Relaxed structures: R-3m Tl2O(0001) on C2/c Li3TaO4(001)

10 cells of Tl2O(0001) on 3 of Li3TaO4(001), with [10-10] along [1-10]; the film is strained by +2.0% and −1.9% in the plane and +0.1% along its normal. The learned potential PET-MAD placed the film on the substrate, for up to three pairs of terminations. DFT then relaxed up to 6 Å on each side of the interface, with the rest of the substrate held and the rest of the film rigid, and the same atoms of each slab alone.

The interface (90 Li, 160 O, 30 Ta and 80 Tl atoms), relaxed in r2SCAN+rVV10:
360
Lattice="5.9714 0 0 -0.0593 17.914 0 0 0 57.6" pbc="T T F"
O 5.022 3.635 6.728
O 5.002 9.606 6.728
O 4.982 15.578 6.728
O 2.512 0.967 6.772
O 2.492 6.938 6.772
O 2.472 12.91 6.772
Li 0.892 2.075 6.933
Li 0.873 8.047 6.933
Li 0.853 14.018 6.933
Li 0.328 5.115 7.009
Li 3.65 5.215 6.979
Li 0.308 11.086 7.009
Li 3.63 11.186 6.979
Li 0.288 17.058 7.009
Li 3.611 17.158 6.979
O 5.27 0.812 7.137
O 5.251 6.783 7.137
O 5.231 12.755 7.137
Ta 3.943 2.138 7.202
O 2.321 3.66 7.215
Ta 3.923 8.109 7.202
O 2.301 9.632 7.215
Ta 3.903 14.08 7.202
O 2.281 15.603 7.215
Li 2.145 0.743 9.053
O 3.717 2.321 9.083
Ta 2.016 3.764 9.112
O 0.756 5.145 9.071
Li 2.125 6.714 9.053
O 3.697 8.293 9.083
Ta 1.996 9.735 9.112
O 0.736 11.117 9.071
Li 2.105 12.685 9.053
O 3.677 14.264 9.083
Ta 1.976 15.707 9.112
O 0.716 17.088 9.071
Li 5.519 0.715 9.153
O 0.841 2.291 9.207
O 3.627 5.139 9.243
Li 5.5 6.687 9.153
O 0.821 8.263 9.207
O 3.607 11.11 9.243
Li 5.48 12.658 9.153
O 0.801 14.234 9.207
O 3.588 17.081 9.243
Li 5.196 3.753 9.297
Li 5.176 9.725 9.297
Li 5.157 15.696 9.297
O 5.167 0.674 11.15
Li 3.7 2.259 11.149
O 2.339 3.819 11.109
O 5.147 6.645 11.15
Li 3.681 8.23 11.149
O 2.319 9.79 11.109
O 5.128 12.617 11.15
Li 3.661 14.201 11.149
O 2.3 15.762 11.109
Li 0.757 1.998 11.196
Ta 3.711 5.429 11.206
Li 0.737 7.97 11.196
Ta 3.691 11.4 11.206
Li 0.717 13.941 11.196
Ta 3.671 17.371 11.206
O 2.316 0.697 11.265
O 5.144 3.833 11.305
Li 0.726 5.319 11.315
O 2.296 6.668 11.265
O 5.124 9.804 11.305
Li 0.706 11.29 11.315
O 2.276 12.639 11.265
O 5.104 15.775 11.305
Li 0.686 17.262 11.315
O 0.669 2.297 13.212
Li 2.236 3.648 13.179
O 3.798 5.127 13.169
O 0.65 8.268 13.212
Li 2.216 9.62 13.179
O 3.778 11.098 13.169
O 0.63 14.239 13.212
Li 2.196 15.591 13.179
O 3.758 17.07 13.169
Li 2.231 1.005 13.267
O 3.792 2.3 13.315
Ta 5.217 3.532 13.259
Li 2.211 6.976 13.267
O 3.773 8.271 13.315
Ta 5.197 9.503 13.259
Li 2.191 12.948 13.267
O 3.753 14.242 13.315
Ta 5.177 15.474 13.259
Li 5.233 0.734 13.363
O 0.639 5.145 13.358
Li 5.213 6.706 13.363
O 0.619 11.116 13.358
Li 5.194 12.677 13.363
O 0.599 17.088 13.358
O 5.298 3.829 15.225
Li 3.733 5.22 15.221
O 5.278 9.8 15.225
Li 3.713 11.191 15.221
O 5.258 15.771 15.225
Li 3.693 17.163 15.221
O 2.183 0.684 15.268
Li 3.472 2.25 15.316
Ta 0.935 5.227 15.324
O 2.163 6.656 15.268
Li 3.452 8.221 15.316
Ta 0.916 11.199 15.324
O 2.143 12.627 15.268
Li 3.432 14.193 15.316
Ta 0.896 17.17 15.324
O 5.327 0.669 15.414
Li 0.829 2.236 15.404
O 2.175 3.807 15.371
O 5.307 6.641 15.414
Li 0.809 8.208 15.404
O 2.155 9.779 15.371
O 5.287 12.612 15.414
Li 0.789 14.179 15.404
O 2.135 15.75 15.371
O 3.781 2.169 17.328
Li 5.127 3.74 17.294
O 0.63 5.307 17.285
O 3.761 8.14 17.328
Li 5.108 9.711 17.294
O 0.61 11.278 17.285
O 3.742 14.111 17.328
Li 5.088 15.682 17.294
O 0.59 17.249 17.285
Ta 5.021 0.749 17.375
Li 2.484 3.726 17.383
O 3.774 5.292 17.431
Ta 5.001 6.72 17.375
Li 2.465 9.697 17.383
O 3.754 11.263 17.431
Ta 4.981 12.691 17.375
Li 2.445 15.669 17.383
O 3.734 17.235 17.431
Li 2.223 0.756 17.478
O 0.658 2.147 17.474
Li 2.204 6.727 17.478
O 0.638 8.119 17.474
Li 2.184 12.699 17.478
O 0.619 14.09 17.474
O 5.318 0.831 19.341
Li 0.723 5.242 19.336
O 5.298 6.802 19.341
Li 0.703 11.213 19.336
O 5.278 12.774 19.341
Li 0.683 17.184 19.336
Ta 0.74 2.444 19.439
O 2.164 3.676 19.383
Li 3.725 4.971 19.432
Ta 0.72 8.416 19.439
O 2.144 9.648 19.383
Li 3.705 10.942 19.432
Ta 0.7 14.387 19.439
O 2.124 15.619 19.383
Li 3.686 16.914 19.432
O 2.158 0.849 19.529
Li 3.72 2.328 19.52
O 5.287 3.679 19.487
O 2.139 6.82 19.529
Li 3.701 8.299 19.52
O 5.267 9.651 19.487
O 2.119 12.792 19.529
Li 3.681 14.271 19.52
O 5.247 15.622 19.487
Li 5.235 0.65 21.384
O 0.818 2.138 21.395
O 3.638 5.283 21.436
Li 5.208 6.634 21.385
O 0.794 8.112 21.395
O 3.619 11.259 21.438
Li 5.19 12.609 21.396
O 0.776 14.086 21.398
O 3.604 17.222 21.439
Ta 2.247 0.542 21.488
Li 2.244 3.715 21.548
Li 5.191 3.977 21.493
O 0.791 5.292 21.537
Ta 2.217 6.518 21.486
Li 5.175 9.958 21.499
O 0.775 11.268 21.55
Ta 2.202 12.494 21.494
Li 5.155 15.907 21.508
O 3.631 2.156 21.591
O 3.599 8.136 21.588
Li 2.214 9.693 21.558
O 3.587 14.106 21.606
Li 2.196 15.654 21.573
O 0.759 17.233 21.55
O 2.308 6.811 23.448
O 2.336 0.842 23.456
Li 0.773 2.223 23.451
O 5.13 3.675 23.488
Li 0.445 5.244 23.523
Li 0.747 8.188 23.501
O 5.105 9.651 23.499
Li 0.44 11.21 23.548
O 2.292 12.778 23.465
Li 0.736 14.167 23.523
O 5.093 15.617 23.512
O 5.209 0.821 23.625
Ta 3.956 2.203 23.572
O 2.257 3.66 23.6
Li 3.812 5.233 23.636
O 5.168 6.79 23.596
Ta 3.925 8.184 23.563
O 2.244 9.641 23.625
O 5.152 12.76 23.634
Ta 3.904 14.154 23.591
O 2.229 15.605 23.646
Li 0.434 17.172 23.55
Li 3.779 11.202 23.675
Li 3.766 17.165 23.685
O 3.627 2.326 25.478
Ta 2.069 3.845 25.476
O 0.741 5.173 25.526
Li 2.212 6.723 25.544
O 3.598 8.267 25.475
Ta 2.045 9.776 25.514
O 3.59 14.254 25.504
Ta 2.041 15.774 25.547
Li 2.273 0.752 25.586
Li 5.514 6.755 25.628
O 0.725 11.115 25.585
Li 2.216 12.683 25.594
O 0.722 17.113 25.582
Li 5.576 0.804 25.665
Li 5.136 3.873 25.658
O 0.839 8.287 25.747
Li 5.115 9.814 25.659
Li 5.532 12.732 25.658
Li 5.109 15.81 25.654
O 0.901 2.362 25.839
O 3.53 5.048 25.767
O 3.498 10.992 25.811
O 0.847 14.276 25.794
O 3.508 16.996 25.776
Tl 5.125 6.958 28.69
Tl 2.175 8.816 28.75
Tl 5.122 14.11 28.717
Tl 5.092 17.709 28.73
Tl 2.183 1.549 28.778
Tl 5.158 3.338 28.768
Tl 2.163 5.118 28.762
Tl 5.145 10.55 28.756
Tl 2.149 12.335 28.756
Tl 2.114 15.894 28.772
O 1.226 7.017 30.095
O 4.149 5.18 30.245
O 4.152 8.719 30.24
O 4.081 15.927 30.186
O 1.165 17.604 30.242
O 4.194 1.58 30.324
O 1.162 3.338 30.322
O 1.185 10.535 30.322
O 4.145 12.31 30.272
O 1.152 14.174 30.261
Tl 0.178 5.181 31.735
Tl 3.15 6.958 31.73
Tl 0.179 8.723 31.74
Tl 0.205 1.542 31.789
Tl 3.181 3.368 31.786
Tl 3.175 10.53 31.785
Tl 0.169 12.337 31.773
Tl 3.15 14.121 31.757
Tl 0.127 15.903 31.759
Tl 3.131 17.68 31.776
Tl 4.158 1.573 35.107
Tl 1.167 3.365 35.107
Tl 4.147 5.156 35.107
Tl 1.155 6.947 35.107
Tl 4.135 8.739 35.107
Tl 1.143 10.53 35.107
Tl 4.123 12.322 35.107
Tl 1.131 14.113 35.107
Tl 4.111 15.904 35.107
Tl 1.119 17.696 35.107
O 0.174 1.571 36.621
O 3.153 3.362 36.621
O 0.162 5.153 36.621
O 3.142 6.945 36.621
O 0.15 8.736 36.621
O 3.13 10.528 36.621
O 0.138 12.319 36.621
O 3.118 14.111 36.621
O 0.126 15.902 36.621
O 3.106 17.693 36.621
Tl 2.169 1.571 38.131
Tl 5.148 3.362 38.131
Tl 2.157 5.154 38.131
Tl 5.136 6.945 38.131
Tl 2.145 8.736 38.131
Tl 5.125 10.528 38.131
Tl 2.133 12.319 38.131
Tl 5.113 14.111 38.131
Tl 2.121 15.902 38.131
Tl 5.101 17.693 38.131
Tl 4.167 1.572 41.492
Tl 1.175 3.363 41.492
Tl 4.155 5.154 41.492
Tl 1.164 6.946 41.492
Tl 4.143 8.737 41.492
Tl 1.152 10.529 41.492
Tl 4.131 12.32 41.492
Tl 1.14 14.111 41.492
Tl 4.12 15.903 41.492
Tl 1.128 17.694 41.492
O 0.186 1.57 43.002
O 3.166 3.361 43.002
O 0.174 5.152 43.002
O 3.154 6.944 43.002
O 0.162 8.735 43.002
O 3.142 10.527 43.002
O 0.15 12.318 43.002
O 3.13 14.109 43.002
O 0.138 15.901 43.002
O 3.118 17.692 43.002
Tl 2.177 1.569 44.516
Tl 5.157 3.361 44.516
Tl 2.165 5.152 44.516
Tl 5.145 6.944 44.516
Tl 2.153 8.735 44.516
Tl 5.133 10.526 44.516
Tl 2.141 12.318 44.516
Tl 5.121 14.109 44.516
Tl 2.13 15.9 44.516
Tl 5.109 17.692 44.516
Tl 0.184 1.57 47.858
Tl 3.164 3.361 47.858
Tl 0.173 5.153 47.858
Tl 3.152 6.944 47.858
Tl 0.161 8.736 47.858
Tl 3.14 10.527 47.858
Tl 0.149 12.319 47.858
Tl 3.129 14.11 47.858
Tl 0.137 15.901 47.858
Tl 3.117 17.693 47.858
O 2.179 1.57 49.372
O 5.158 3.361 49.372
O 2.167 5.153 49.372
O 5.146 6.944 49.372
O 2.155 8.735 49.372
O 5.135 10.527 49.372
O 2.143 12.318 49.372
O 5.123 14.11 49.372
O 2.131 15.901 49.372
O 5.111 17.692 49.372
Tl 4.161 1.569 50.879
Tl 1.169 3.36 50.879
Tl 4.149 5.152 50.879
Tl 1.158 6.943 50.879
Tl 4.137 8.735 50.879
Tl 1.146 10.526 50.879
Tl 4.125 12.317 50.879
Tl 1.134 14.109 50.879
Tl 4.114 15.9 50.879
Tl 1.122 17.692 50.879

The strained slab of R-3m Tl2O(0001) alone (40 O and 80 Tl atoms), relaxed in r2SCAN+rVV10:
120
Lattice="5.9714 0 0 -0.0593 17.914 0 0 0 35.84" pbc="T T F"
Tl 5.156 10.529 6.85
Tl 2.165 12.32 6.85
Tl 2.2 1.571 6.851
Tl 5.18 3.363 6.85
Tl 2.188 5.154 6.851
Tl 5.168 6.946 6.851
Tl 2.177 8.737 6.851
Tl 5.144 14.111 6.851
Tl 2.153 15.902 6.851
Tl 5.133 17.694 6.851
O 4.184 1.572 8.36
O 1.19 3.362 8.36
O 4.171 5.153 8.36
O 1.179 6.946 8.36
O 4.159 8.737 8.36
O 1.167 10.528 8.361
O 4.147 12.319 8.361
O 1.155 14.11 8.361
O 4.136 15.902 8.36
O 1.143 17.695 8.362
Tl 0.205 1.57 9.876
Tl 3.185 3.361 9.875
Tl 0.194 5.153 9.874
Tl 3.173 6.944 9.874
Tl 0.182 8.736 9.874
Tl 3.162 10.527 9.873
Tl 0.17 12.318 9.873
Tl 3.15 14.109 9.873
Tl 0.158 15.901 9.873
Tl 3.138 17.692 9.874
Tl 4.185 1.571 13.218
Tl 1.194 3.362 13.218
Tl 4.173 5.154 13.218
Tl 1.182 6.945 13.218
Tl 4.161 8.736 13.218
Tl 1.17 10.528 13.218
Tl 4.149 12.319 13.218
Tl 1.158 14.111 13.218
Tl 4.138 15.902 13.218
Tl 1.146 17.694 13.218
O 0.2 1.568 14.733
O 3.18 3.36 14.733
O 0.189 5.151 14.733
O 3.168 6.943 14.733
O 0.177 8.734 14.733
O 3.156 10.525 14.733
O 0.165 12.317 14.733
O 3.144 14.108 14.733
O 0.153 15.9 14.733
O 3.133 17.691 14.733
Tl 2.195 1.569 16.243
Tl 5.175 3.36 16.243
Tl 2.183 5.151 16.243
Tl 5.163 6.943 16.243
Tl 2.172 8.734 16.243
Tl 5.151 10.525 16.243
Tl 2.16 12.317 16.243
Tl 5.139 14.108 16.243
Tl 2.148 15.9 16.243
Tl 5.128 17.691 16.243
Tl 4.194 1.569 19.604
Tl 1.202 3.361 19.604
Tl 4.182 5.152 19.604
Tl 1.19 6.944 19.604
Tl 4.17 8.735 19.604
Tl 1.179 10.527 19.604
Tl 4.158 12.318 19.604
Tl 1.167 14.109 19.604
Tl 4.146 15.901 19.604
Tl 1.155 17.692 19.604
O 0.212 1.567 21.113
O 3.192 3.359 21.113
O 0.201 5.15 21.113
O 3.18 6.942 21.113
O 0.189 8.733 21.113
O 3.169 10.524 21.113
O 0.177 12.316 21.113
O 3.157 14.107 21.113
O 0.165 15.899 21.113
O 3.145 17.69 21.113
Tl 2.204 1.567 22.628
Tl 5.184 3.358 22.628
Tl 2.192 5.15 22.628
Tl 5.172 6.941 22.628
Tl 2.18 8.733 22.628
Tl 5.16 10.524 22.628
Tl 2.168 12.316 22.628
Tl 5.148 14.107 22.628
Tl 2.156 15.898 22.628
Tl 5.136 17.69 22.628
Tl 0.211 1.568 25.969
Tl 3.191 3.359 25.969
Tl 0.199 5.151 25.969
Tl 3.179 6.942 25.969
Tl 0.187 8.733 25.969
Tl 3.167 10.525 25.969
Tl 0.176 12.316 25.969
Tl 3.155 14.108 25.969
Tl 0.164 15.899 25.969
Tl 3.143 17.691 25.969
O 2.205 1.568 27.483
O 5.185 3.359 27.483
O 2.193 5.15 27.483
O 5.173 6.942 27.483
O 2.181 8.733 27.483
O 5.161 10.525 27.483
O 2.17 12.316 27.483
O 5.149 14.107 27.483
O 2.158 15.899 27.483
O 5.138 17.69 27.483
Tl 4.188 1.567 28.99
Tl 1.196 3.358 28.99
Tl 4.176 5.15 28.99
Tl 1.184 6.941 28.99
Tl 4.164 8.732 28.99
Tl 1.172 10.524 28.99
Tl 4.152 12.315 28.99
Tl 1.161 14.107 28.99
Tl 4.14 15.898 28.99
Tl 1.149 17.689 28.99

The interface (90 Li, 160 O, 30 Ta and 80 Tl atoms), relaxed in r2SCAN+rVV10:
360
Lattice="5.9714 0 0 -0.0593 17.914 0 0 0 57.6" pbc="T T F"
O 3.631 5.465 6.707
O 3.611 11.436 6.707
O 3.591 17.407 6.707
O 0.967 1.978 6.782
O 0.948 7.949 6.782
O 0.928 13.92 6.782
Li 5.227 0.831 6.912
Li 5.207 6.803 6.912
Li 5.188 12.774 6.912
Li 2.076 3.593 7.002
Li 5.08 4.143 7.012
Li 2.057 9.565 7.002
Li 5.06 10.114 7.012
Li 2.037 15.536 7.002
Li 5.04 16.085 7.012
O 0.797 5.197 7.145
O 0.778 11.169 7.145
O 0.758 17.14 7.145
Ta 2.146 0.547 7.202
O 3.642 2.212 7.222
Ta 2.126 6.519 7.202
O 3.622 8.183 7.222
Ta 2.106 12.49 7.202
O 3.602 14.155 7.222
Li 0.748 2.277 9.034
Li 0.728 8.248 9.034
Li 0.708 14.22 9.034
O 2.333 0.769 9.085
Ta 3.948 2.307 9.118
O 5.16 3.726 9.081
O 2.314 6.741 9.085
Ta 3.928 8.278 9.118
O 5.14 9.697 9.081
O 2.294 12.712 9.085
Ta 3.909 14.249 9.118
O 5.12 15.669 9.081
O 5.179 0.869 9.202
Li 0.451 5.229 9.156
O 5.159 6.841 9.202
Li 0.431 11.2 9.156
O 5.139 12.812 9.202
Li 0.412 17.172 9.156
O 2.318 3.642 9.25
Li 3.829 5.285 9.328
O 2.298 9.614 9.25
Li 3.81 11.256 9.328
O 2.278 15.585 9.25
Li 3.79 17.227 9.328
O 3.622 2.334 11.114
O 3.602 8.306 11.114
O 3.582 14.277 11.114
Li 2.15 0.758 11.154
Li 5.468 0.767 11.206
Ta 2.029 3.725 11.211
O 0.794 5.15 11.159
Li 2.13 6.729 11.154
Li 5.449 6.738 11.206
Ta 2.009 9.696 11.211
O 0.774 11.122 11.159
Li 2.11 12.7 11.154
Li 5.429 12.709 11.206
Ta 1.989 15.668 11.211
O 0.754 17.093 11.159
O 0.797 2.309 11.276
Li 5.204 3.742 11.324
O 3.643 5.137 11.315
O 0.777 8.28 11.276
Li 5.184 9.714 11.324
O 3.623 11.109 11.315
O 0.757 14.251 11.276
Li 5.164 15.685 11.324
O 3.603 17.08 11.315
O 5.162 0.693 13.219
Li 3.721 2.259 13.172
O 2.324 3.819 13.176
O 5.142 6.665 13.219
Li 3.701 8.23 13.172
O 2.305 9.79 13.176
O 5.122 12.636 13.219
Li 3.681 14.201 13.172
O 2.285 15.762 13.176
O 2.313 0.696 13.322
Li 0.752 1.988 13.267
Ta 3.718 5.432 13.275
O 2.294 6.667 13.322
Li 0.732 7.959 13.267
Ta 3.698 11.404 13.275
O 2.274 12.639 13.322
Li 0.712 13.93 13.267
Ta 3.678 17.375 13.275
O 5.136 3.837 13.365
Li 0.727 5.316 13.355
O 5.117 9.809 13.365
Li 0.707 11.287 13.355
O 5.097 15.78 13.365
Li 0.688 17.259 13.355
Li 2.236 3.648 15.245
O 3.798 5.127 15.236
Li 2.216 9.62 15.245
O 3.778 11.098 15.236
Li 2.196 15.591 15.245
O 3.758 17.07 15.236
Li 2.231 1.005 15.333
O 0.669 2.297 15.279
Ta 5.217 3.532 15.326
Li 2.211 6.976 15.333
O 0.65 8.268 15.279
Ta 5.197 9.503 15.326
Li 2.191 12.948 15.333
O 0.63 14.239 15.279
Ta 5.177 15.474 15.326
Li 5.233 0.734 15.429
O 3.792 2.3 15.382
O 0.639 5.145 15.424
Li 5.213 6.706 15.429
O 3.773 8.271 15.382
O 0.619 11.116 15.424
Li 5.194 12.677 15.429
O 3.753 14.242 15.382
O 0.599 17.088 15.424
O 2.183 0.684 17.334
O 5.298 3.829 17.291
Li 3.733 5.22 17.287
O 2.163 6.656 17.334
O 5.278 9.8 17.291
Li 3.713 11.191 17.287
O 2.143 12.627 17.334
O 5.258 15.771 17.291
Li 3.693 17.163 17.287
Li 3.472 2.25 17.383
O 2.175 3.807 17.437
Ta 0.935 5.227 17.39
Li 3.452 8.221 17.383
O 2.155 9.779 17.437
Ta 0.916 11.199 17.39
Li 3.432 14.193 17.383
O 2.135 15.75 17.437
Ta 0.896 17.17 17.39
O 5.327 0.669 17.48
Li 0.829 2.236 17.471
O 5.307 6.641 17.48
Li 0.809 8.208 17.471
O 5.287 12.612 17.48
Li 0.789 14.179 17.471
Ta 5.021 0.749 19.441
O 3.781 2.169 19.394
Li 2.484 3.726 19.449
Li 5.127 3.74 19.361
O 0.63 5.307 19.351
Ta 5.001 6.72 19.441
O 3.761 8.14 19.394
Li 2.465 9.697 19.449
Li 5.108 9.711 19.361
O 0.61 11.278 19.351
Ta 4.981 12.691 19.441
O 3.742 14.111 19.394
Li 2.445 15.669 19.449
Li 5.088 15.682 19.361
O 0.59 17.249 19.351
Li 2.223 0.756 19.544
O 0.658 2.147 19.54
O 3.774 5.292 19.497
Li 2.204 6.727 19.544
O 0.638 8.119 19.54
O 3.754 11.263 19.497
Li 2.184 12.699 19.544
O 0.619 14.09 19.54
O 3.734 17.235 19.497
O 5.315 0.83 21.402
O 2.164 3.679 21.444
Li 0.719 5.246 21.398
O 5.297 6.803 21.404
O 2.138 9.656 21.448
Li 0.694 11.214 21.407
O 5.27 12.772 21.406
O 2.116 15.619 21.448
Li 0.675 17.175 21.388
Ta 0.749 2.446 21.5
O 5.294 3.678 21.547
Li 3.718 4.987 21.504
Ta 0.726 8.42 21.505
Li 3.687 10.965 21.518
Ta 0.703 14.383 21.508
Li 3.666 16.916 21.506
O 2.148 0.85 21.599
Li 3.724 2.324 21.556
O 2.139 6.834 21.601
Li 3.703 8.3 21.567
O 5.27 9.65 21.56
O 2.109 12.796 21.619
Li 3.679 14.258 21.577
O 5.247 15.615 21.555
Li 5.18 0.647 23.43
O 0.833 2.148 23.463
Li 5.217 4.026 23.534
O 3.619 5.282 23.497
Li 5.182 6.651 23.504
O 0.813 8.119 23.47
O 3.58 11.252 23.528
Li 5.137 12.621 23.507
O 0.777 14.094 23.475
O 3.565 17.222 23.505
Ta 2.175 0.518 23.577
O 3.705 2.154 23.603
O 0.772 5.275 23.61
Ta 2.179 6.502 23.577
O 3.668 8.143 23.648
Li 5.172 9.971 23.565
O 0.728 11.251 23.647
Ta 2.141 12.474 23.604
Li 5.149 15.927 23.56
O 0.703 17.217 23.628
Li 2.195 3.729 23.661
Li 2.179 9.689 23.704
O 3.639 14.105 23.659
Li 2.156 15.654 23.694
O 2.303 0.844 25.482
Ta 3.891 2.339 25.478
O 5.204 3.68 25.539
O 2.286 6.785 25.494
Ta 3.857 8.284 25.546
O 2.24 12.783 25.517
Li 0.829 2.369 25.591
Li 0.422 5.287 25.648
Li 0.79 8.312 25.585
O 5.161 9.635 25.606
Li 0.754 14.316 25.589
Ta 3.815 14.284 25.562
O 5.125 15.628 25.59
Li 3.717 5.208 25.652
Li 3.655 11.175 25.699
Li 0.354 11.269 25.671
Li 0.35 17.234 25.674
Li 3.634 17.16 25.676
O 2.434 3.541 25.784
O 5.061 6.79 25.771
O 2.396 9.498 25.818
O 4.995 12.784 25.833
O 2.348 15.509 25.781
O 5.043 0.853 25.865
Tl 0.787 5.66 28.72
Tl 0.801 9.281 28.739
Tl 0.767 16.412 28.728
Tl 3.802 0.291 28.796
Tl 0.822 2.092 28.782
Tl 3.809 3.856 28.807
Tl 3.775 7.518 28.76
Tl 3.77 11.06 28.798
Tl 0.777 12.829 28.754
Tl 3.755 14.577 28.798
O 2.843 5.74 30.138
O 5.734 7.427 30.208
O 5.721 14.638 30.233
O 2.773 16.296 30.222
O 5.789 0.311 30.293
O 5.809 3.899 30.326
O 2.782 9.253 30.32
O 5.755 11.063 30.308
O 2.8 12.872 30.311
O 2.799 2.107 30.355
Tl 1.782 7.452 31.743
Tl 1.817 0.272 31.779
Tl 4.814 2.09 31.815
Tl 1.815 3.913 31.79
Tl 4.777 5.692 31.762
Tl 4.792 9.247 31.78
Tl 1.786 11.054 31.801
Tl 4.779 12.845 31.81
Tl 1.756 14.624 31.784
Tl 4.75 16.405 31.771
Tl 5.777 0.299 35.127
Tl 2.785 2.091 35.127
Tl 5.765 3.882 35.127
Tl 2.773 5.673 35.127
Tl 5.753 7.465 35.127
Tl 2.762 9.256 35.127
Tl 5.741 11.047 35.127
Tl 2.75 12.839 35.127
Tl 5.729 14.63 35.127
Tl 2.738 16.422 35.127
O 1.792 0.297 36.642
O 4.772 2.088 36.642
O 1.78 3.879 36.642
O 4.76 5.671 36.642
O 1.769 7.462 36.642
O 4.748 9.254 36.642
O 1.757 11.045 36.642
O 4.736 12.836 36.642
O 1.745 14.628 36.642
O 4.724 16.419 36.642
Tl 3.787 0.297 38.152
Tl 0.796 2.088 38.152
Tl 3.775 3.879 38.152
Tl 0.784 5.671 38.152
Tl 3.764 7.462 38.152
Tl 0.772 9.254 38.152
Tl 3.752 11.045 38.152
Tl 0.76 12.836 38.152
Tl 3.74 14.628 38.152
Tl 0.748 16.419 38.152
Tl 5.786 0.298 41.513
Tl 2.794 2.089 41.513
Tl 5.774 3.88 41.513
Tl 2.782 5.672 41.513
Tl 5.762 7.463 41.513
Tl 2.77 9.255 41.513
Tl 5.75 11.046 41.513
Tl 2.758 12.837 41.513
Tl 5.738 14.629 41.513
Tl 2.747 16.42 41.513
O 1.804 0.296 43.022
O 4.784 2.087 43.022
O 1.792 3.878 43.022
O 4.772 5.67 43.022
O 1.781 7.461 43.022
O 4.76 9.253 43.022
O 1.769 11.044 43.022
O 4.749 12.835 43.022
O 1.757 14.627 43.022
O 4.737 16.418 43.022
Tl 3.796 0.295 44.537
Tl 0.804 2.087 44.537
Tl 3.784 3.878 44.537
Tl 0.792 5.67 44.537
Tl 3.772 7.461 44.537
Tl 0.78 9.252 44.537
Tl 3.76 11.044 44.537
Tl 0.768 12.835 44.537
Tl 3.748 14.627 44.537
Tl 0.756 16.418 44.537
Tl 1.803 0.296 47.878
Tl 4.783 2.087 47.878
Tl 1.791 3.879 47.878
Tl 4.771 5.67 47.878
Tl 1.779 7.462 47.878
Tl 4.759 9.253 47.878
Tl 1.767 11.044 47.878
Tl 4.747 12.836 47.878
Tl 1.756 14.627 47.878
Tl 4.735 16.419 47.878
O 3.797 0.296 49.392
O 0.805 2.087 49.392
O 3.785 3.879 49.392
O 0.794 5.67 49.392
O 3.773 7.461 49.392
O 0.782 9.253 49.392
O 3.761 11.044 49.392
O 0.77 12.836 49.392
O 3.75 14.627 49.392
O 0.758 16.418 49.392
Tl 5.78 0.295 50.899
Tl 2.788 2.086 50.899
Tl 5.768 3.878 50.899
Tl 2.776 5.669 50.899
Tl 5.756 7.461 50.899
Tl 2.764 9.252 50.899
Tl 5.744 11.043 50.899
Tl 2.752 12.835 50.899
Tl 5.732 14.626 50.899
Tl 2.741 16.418 50.899
